Relaxed structures: P42/mnm V8N(100) on Fm-3m GeTe(100)

2 cells of V8N(100) on 3 of GeTe(100), with [001] along [001]; the film is strained by +2.8% and +0.6% in the plane and −1.9% along its normal. The learned potential PET-MAD placed the film on the substrate, for up to three pairs of terminations. DFT then relaxed up to 6 Å on each side of the interface, with the rest of the substrate held and the rest of the film rigid, and the same atoms of each slab alone.

The interface (24 Ge, 6 N, 24 Te and 48 V atoms), relaxed in r2SCAN+rVV10:
102
Lattice="4.2036 4.2036 0 -8.4071 4.2036 0 0 0 48" pbc="T T F"
Te -4.203 4.084 6.504
Te 0.001 4.084 6.504
Te -4.203 8.287 6.504
Ge -2.101 2.268 6.676
Ge 2.103 2.268 6.676
Ge -2.101 6.472 6.676
Ge -0.004 0.091 9.338
Ge -4.208 4.295 9.338
Ge -0.004 4.295 9.338
Te -2.101 2.001 9.458
Te -6.305 6.205 9.458
Te -2.101 6.205 9.458
Te 0 0 12.48
Ge -2.102 2.102 12.48
Ge 2.102 2.102 12.48
Te -4.204 4.204 12.48
Te 0 4.204 12.48
Ge -2.102 6.305 12.48
Ge 0 0 15.453
Te -2.102 2.102 15.453
Te 2.102 2.102 15.453
Ge -4.204 4.204 15.453
Ge 0 4.204 15.453
Te -2.102 6.305 15.453
Te 0 0 18.425
Ge -2.102 2.102 18.425
Ge 2.102 2.102 18.425
Te -4.204 4.204 18.425
Te 0 4.204 18.425
Ge -2.102 6.305 18.425
Ge 0 0 21.398
Te -2.102 2.102 21.398
Te 2.102 2.102 21.398
Ge -4.204 4.204 21.398
Ge 0 4.204 21.398
Te -2.102 6.305 21.398
Ge -6.286 6.025 24.173
Ge -2.093 6.014 24.213
Te -0.031 4.117 24.315
Te -4.164 8.364 24.284
Te -4.194 4.173 24.38
Ge -2.137 1.679 24.695
Te 2.356 2.374 27.119
Ge 2.489 5.055 27.166
Te -1.358 4.152 28.357
Ge -3.236 1.917 29.208
V 1.163 3.716 29.219
Te -2.202 7.205 29.17
V -0.773 1.724 29.267
V -4.785 7.686 29.268
V -6.86 5.568 29.437
Ge -4.346 5.174 29.563
V -2.652 3.576 30.893
V -0.689 5.51 30.884
V -7.86 4.43 31.424
V 2.096 4.981 31.401
V -5.763 6.551 31.429
V 0.045 2.833 31.49
V -5.265 3.92 31.496
V -3.157 6.09 31.508
N -1.824 2.597 32.319
N 0.284 4.697 32.32
V -3.571 2.252 33.284
V -1.468 4.346 33.295
V -4.148 4.921 33.377
V -2.032 7.022 33.371
V -4.662 7.541 33.439
V -6.755 5.426 33.46
V -0.852 1.617 33.7
V 1.253 3.725 33.705
V -5.039 3.715 35.281
V -2.937 5.816 35.281
V -2.546 3.33 35.551
V -0.445 5.432 35.551
V 0.044 2.827 35.66
V -7.778 4.343 35.659
V 2.146 4.929 35.66
V -5.676 6.444 35.659
N -6.02 4.688 36.622
N -3.918 6.79 36.622
V -3.653 2.326 37.561
V -1.551 4.428 37.561
V -4.251 5.022 37.551
V -2.149 7.124 37.551
V -1.068 1.838 37.718
V 1.034 3.94 37.718
V 1.423 1.449 37.986
V 3.525 3.551 37.986
V -2.742 3.514 39.501
V -0.64 5.616 39.501
V -5.271 3.941 39.695
V -3.169 6.043 39.695
V -0.099 2.974 39.905
V -7.863 4.432 39.917
V 2.003 5.076 39.905
V -5.762 6.534 39.917
N -1.75 2.52 40.983
N 0.352 4.622 40.983
V -3.684 2.355 41.486
V -1.583 4.457 41.486
V -4.168 4.941 41.536
V -2.066 7.043 41.536

The strained slab of P42/mnm V8N(100) alone (6 N and 48 V atoms), relaxed in r2SCAN+rVV10:
54
Lattice="4.2036 4.2036 0 -8.4071 4.2036 0 0 0 25.6" pbc="T T F"
V -0.787 1.747 6.74
V 1.316 3.848 6.739
V -6.977 5.526 6.873
V -4.877 7.628 6.873
V -2.732 3.488 8.244
V -0.63 5.589 8.244
V -5.216 3.889 8.566
V -3.114 5.991 8.566
V -7.867 4.391 8.745
V -5.766 6.492 8.745
V 0.058 2.817 8.765
V 2.16 4.919 8.765
N -1.815 2.597 9.623
N 0.287 4.699 9.623
V -3.588 2.256 10.571
V -1.486 4.358 10.571
V -4.111 4.891 10.587
V -2.009 6.992 10.587
V -6.712 5.378 10.757
V -4.61 7.48 10.757
V -0.855 1.615 10.987
V 1.247 3.717 10.986
V -5.022 3.693 12.551
V -2.92 5.795 12.551
V -2.53 3.309 12.821
V -0.428 5.411 12.821
V 0.061 2.806 12.93
V -7.761 4.322 12.928
V 2.163 4.907 12.93
V -5.659 6.423 12.928
N -6.003 4.667 13.892
N -3.901 6.769 13.892
V -3.636 2.305 14.831
V -1.535 4.407 14.831
V -4.234 5.001 14.821
V -2.132 7.103 14.821
V -1.051 1.817 14.987
V 1.05 3.919 14.987
V -6.967 5.632 15.256
V -4.866 7.734 15.256
V -2.725 3.493 16.771
V -0.624 5.595 16.771
V -5.254 3.92 16.964
V -3.152 6.021 16.964
V -0.082 2.953 17.175
V -7.846 4.411 17.187
V 2.019 5.055 17.175
V -5.745 6.513 17.187
N -1.733 2.499 18.253
N 0.369 4.601 18.253
V -3.668 2.333 18.756
V -1.566 4.435 18.756
V -4.151 4.92 18.806
V -2.049 7.021 18.806

The interface (24 Ge, 6 N, 24 Te and 48 V atoms), relaxed in r2SCAN+rVV10:
102
Lattice="4.2036 4.2036 0 -8.4071 4.2036 0 0 0 48" pbc="T T F"
Te -4.203 4.084 7.029
Te 0.001 4.084 7.029
Te -4.203 8.287 7.029
Ge -2.101 2.268 7.201
Ge 2.103 2.268 7.201
Ge -2.101 6.472 7.201
Ge -0.004 0.091 9.864
Ge -4.208 4.295 9.864
Ge -0.004 4.295 9.864
Te -2.101 2.001 9.983
Te -6.305 6.205 9.983
Te -2.101 6.205 9.983
Te 0 0 13.006
Ge -2.102 2.102 13.006
Ge 2.102 2.102 13.006
Te -4.204 4.204 13.006
Te 0 4.204 13.006
Ge -2.102 6.305 13.006
Ge 0 0 15.978
Te -2.102 2.102 15.978
Te 2.102 2.102 15.978
Ge -4.204 4.204 15.978
Ge 0 4.204 15.978
Te -2.102 6.305 15.978
Te 0 0 18.951
Ge -2.102 2.102 18.951
Ge 2.102 2.102 18.951
Te -4.204 4.204 18.951
Te 0 4.204 18.951
Ge -2.102 6.305 18.951
Ge 0 0 21.923
Te -2.102 2.102 21.923
Te 2.102 2.102 21.923
Ge -4.204 4.204 21.923
Ge 0 4.204 21.923
Te -2.102 6.305 21.923
Ge -1.867 1.986 24.781
Te -4.307 4.095 24.752
Ge -6.214 6.112 24.755
Te -8.323 4.188 24.883
Te -0.089 4.127 24.974
Ge -2.314 5.681 25.661
Te -6.002 6.339 27.877
Ge -7.948 4.035 28.015
Te -1.454 1.803 28.058
Te -4.684 2.916 28.087
Ge 0.385 4.111 28.223
Ge -2.519 4.998 28.182
V -6.205 4.449 29.799
V -4.109 6.511 29.81
V -1.1 3.499 30.188
V -3.668 4.045 30.225
V 1.05 5.629 30.188
V -1.592 6.102 30.252
V -0.51 0.831 30.384
V 1.59 2.951 30.386
N -7.125 5.348 31.199
N -5.012 7.448 31.199
V -2.204 2.532 32.248
V -4.791 3.025 32.188
V -2.69 5.118 32.2
V -5.353 5.676 32.167
V -3.243 7.777 32.166
V -0.102 4.638 32.261
V 0.304 2.13 32.566
V 2.407 4.226 32.569
V -3.895 4.223 34.122
V -1.795 6.327 34.123
V -6.4 4.625 34.384
V -4.297 6.726 34.383
V -0.566 0.897 34.507
V 1.536 3 34.502
V -1.164 3.595 34.483
V 0.937 5.696 34.484
N -2.92 3.247 35.456
N -0.819 5.349 35.456
V -4.679 2.9 36.421
V -2.578 5.002 36.421
V -5.264 5.585 36.42
V -3.162 7.687 36.42
V 0.564 1.868 36.561
V 2.666 3.969 36.561
V -1.927 2.257 36.766
V 0.175 4.359 36.766
V -6.188 4.407 38.397
V -4.086 6.509 38.397
V -3.638 3.959 38.583
V -1.536 6.061 38.583
V -1.039 3.465 38.685
V 1.062 5.567 38.685
V -0.496 0.817 38.809
V 1.606 2.918 38.809
N -7.157 5.374 39.889
N -5.055 7.476 39.889
V -5.22 5.539 40.394
V -3.119 7.641 40.394
V -4.726 2.943 40.547
V -2.625 5.045 40.547
V -2.196 2.513 40.658
V -0.095 4.614 40.658
V 0.161 2.26 41.012
V 2.263 4.362 41.012

The strained slab of P42/mnm V8N(100) alone (6 N and 48 V atoms), relaxed in r2SCAN+rVV10:
54
Lattice="4.2036 4.2036 0 -8.4071 4.2036 0 0 0 25.6" pbc="T T F"
V -6.114 4.355 7.171
V -4.013 6.457 7.171
V -3.717 4.057 7.631
V -1.615 6.158 7.631
V -1.139 3.582 7.663
V 0.963 5.684 7.663
V -0.61 0.961 7.818
V 1.492 3.063 7.818
N -7.102 5.347 8.431
N -5 7.449 8.431
V -5.365 5.708 9.495
V -3.264 7.81 9.495
V -2.228 2.569 9.631
V -4.821 3.06 9.558
V -0.126 4.671 9.631
V -2.719 5.162 9.558
V 0.333 2.115 9.869
V 2.435 4.216 9.869
V -3.908 4.244 11.476
V -1.806 6.346 11.476
V -6.414 4.651 11.719
V -4.312 6.753 11.719
V -0.573 0.916 11.836
V 1.529 3.018 11.836
V -1.168 3.608 11.833
V 0.933 5.71 11.833
N -2.928 3.265 12.801
N -0.826 5.367 12.801
V -4.687 2.918 13.766
V -2.585 5.02 13.766
V -5.272 5.603 13.765
V -3.17 7.705 13.765
V 0.557 1.885 13.905
V 2.659 3.987 13.905
V -1.934 2.275 14.11
V 0.167 4.377 14.11
V -6.196 4.425 15.742
V -4.094 6.527 15.742
V -3.646 3.977 15.928
V -1.544 6.079 15.928
V -1.047 3.483 16.03
V 1.055 5.585 16.03
V -0.504 0.834 16.154
V 1.598 2.936 16.154
N -7.164 5.392 17.234
N -5.063 7.494 17.234
V -5.228 5.557 17.739
V -3.126 7.659 17.739
V -4.734 2.961 17.892
V -2.632 5.063 17.892
V -2.204 2.53 18.003
V -0.102 4.632 18.003
V 0.153 2.278 18.357
V 2.255 4.38 18.357

The interface (24 Ge, 6 N, 24 Te and 48 V atoms), relaxed in r2SCAN+rVV10:
102
Lattice="4.2036 4.2036 0 -8.4071 4.2036 0 0 0 48" pbc="T T F"
Te -4.203 4.084 6.527
Te 0.001 4.084 6.527
Te -4.203 8.287 6.527
Ge -2.101 2.268 6.699
Ge 2.103 2.268 6.699
Ge -2.101 6.472 6.699
Ge -0.004 0.091 9.362
Ge -4.208 4.295 9.362
Ge -0.004 4.295 9.362
Te -2.101 2.001 9.481
Te -6.305 6.205 9.481
Te -2.101 6.205 9.481
Te 0 0 12.504
Ge -2.102 2.102 12.504
Ge 2.102 2.102 12.504
Te -4.204 4.204 12.504
Te 0 4.204 12.504
Ge -2.102 6.305 12.504
Ge 0 0 15.476
Te -2.102 2.102 15.476
Te 2.102 2.102 15.476
Ge -4.204 4.204 15.476
Ge 0 4.204 15.476
Te -2.102 6.305 15.476
Te 0 0 18.448
Ge -2.102 2.102 18.448
Ge 2.102 2.102 18.448
Te -4.204 4.204 18.448
Te 0 4.204 18.448
Ge -2.102 6.305 18.448
Ge 0 0 21.421
Te -2.102 2.102 21.421
Te 2.102 2.102 21.421
Ge -4.204 4.204 21.421
Ge 0 4.204 21.421
Te -2.102 6.305 21.421
Ge -2.048 2.156 24.249
Te -4.222 4.176 24.34
Ge -1.959 6.395 24.252
Te -0.021 4.182 24.488
Ge -6.197 6.334 24.519
Te -4.228 8.37 24.527
Te -2.365 2.284 27.146
Ge 0.12 0.281 27.368
Ge -0.199 4.305 27.369
Te -6.051 5.985 27.353
Te -2.484 6.58 28.972
V -1.91 3.917 29.187
V 0.191 6.015 29.167
V 0.897 3.184 29.265
Ge -4.459 4.344 29.289
V -1.339 1.223 29.415
N 0.484 1.482 30.14
N 2.598 3.62 30.132
V -3.067 2.96 31.227
V -0.972 5.066 31.215
V -6.286 6.171 31.195
V -4.185 8.267 31.213
V -5.666 3.434 31.259
V -3.55 5.558 31.253
V -0.559 2.56 31.49
V 1.524 4.649 31.492
V -4.765 4.649 33.135
V -2.663 6.751 33.135
V -1.45 1.333 33.442
V 0.648 3.439 33.443
V -2.042 4.027 33.441
V -7.281 5.059 33.389
V 0.057 6.133 33.438
V -5.18 7.16 33.391
N -3.777 3.657 34.437
N -1.675 5.758 34.438
V -5.551 3.323 35.398
V -3.449 5.424 35.398
V -6.135 6.008 35.397
V -4.033 8.109 35.397
V -0.32 2.309 35.508
V 1.782 4.411 35.508
V -2.812 2.7 35.779
V -0.71 4.802 35.779
V -7.034 4.809 37.332
V -4.932 6.911 37.332
V -4.494 4.372 37.564
V -2.393 6.474 37.564
V -1.366 1.24 37.731
V 0.736 3.342 37.731
V -1.893 3.876 37.752
V 0.208 5.978 37.752
N 0.376 1.601 38.674
N 2.478 3.703 38.674
V -5.637 3.41 39.567
V -3.535 5.512 39.567
V -6.152 6.025 39.565
V -4.05 8.127 39.565
V -2.994 2.865 39.758
V -0.892 4.967 39.758
V -0.492 2.468 40.112
V 1.609 4.569 40.112
V -4.66 4.529 41.442
V -2.558 6.631 41.442
V -7.092 4.862 41.533
V -4.99 6.964 41.533

The strained slab of P42/mnm V8N(100) alone (6 N and 48 V atoms), relaxed in r2SCAN+rVV10:
54
Lattice="4.2036 4.2036 0 -8.4071 4.2036 0 0 0 25.6" pbc="T T F"
V -1.462 1.312 6.826
V 0.639 3.414 6.826
V -1.923 3.873 6.802
V 0.178 5.975 6.802
N 0.484 1.464 7.363
N 2.586 3.566 7.363
V -5.655 3.396 8.405
V -3.554 5.497 8.405
V -6.285 6.127 8.426
V -4.183 8.229 8.426
V -3.052 2.899 8.645
V -0.95 5.001 8.645
V -0.529 2.478 8.828
V 1.573 4.579 8.828
V -4.749 4.594 10.325
V -2.647 6.696 10.325
V -7.248 4.99 10.63
V -5.146 7.091 10.63
V -1.421 1.271 10.78
V 0.681 3.373 10.78
V -2.015 3.966 10.796
V 0.087 6.068 10.796
N -3.795 3.643 11.705
N -1.694 5.745 11.704
V -5.552 3.293 12.669
V -3.45 5.395 12.669
V -6.137 5.978 12.668
V -4.035 8.08 12.668
V -0.322 2.28 12.779
V 1.78 4.381 12.779
V -2.813 2.67 13.05
V -0.711 4.772 13.05
V -7.036 4.779 14.602
V -4.934 6.881 14.602
V -4.496 4.342 14.835
V -2.394 6.444 14.835
V -1.368 1.21 15.002
V 0.734 3.312 15.002
V -1.895 3.846 15.023
V 0.207 5.948 15.023
N 0.375 1.572 15.945
N 2.476 3.674 15.945
V -5.639 3.38 16.838
V -3.537 5.482 16.838
V -6.153 5.995 16.835
V -4.051 8.097 16.835
V -2.995 2.835 17.029
V -0.893 4.937 17.029
V -0.494 2.438 17.383
V 1.608 4.54 17.383
V -4.662 4.5 18.713
V -2.56 6.601 18.713
V -7.093 4.833 18.804
V -4.992 6.934 18.804
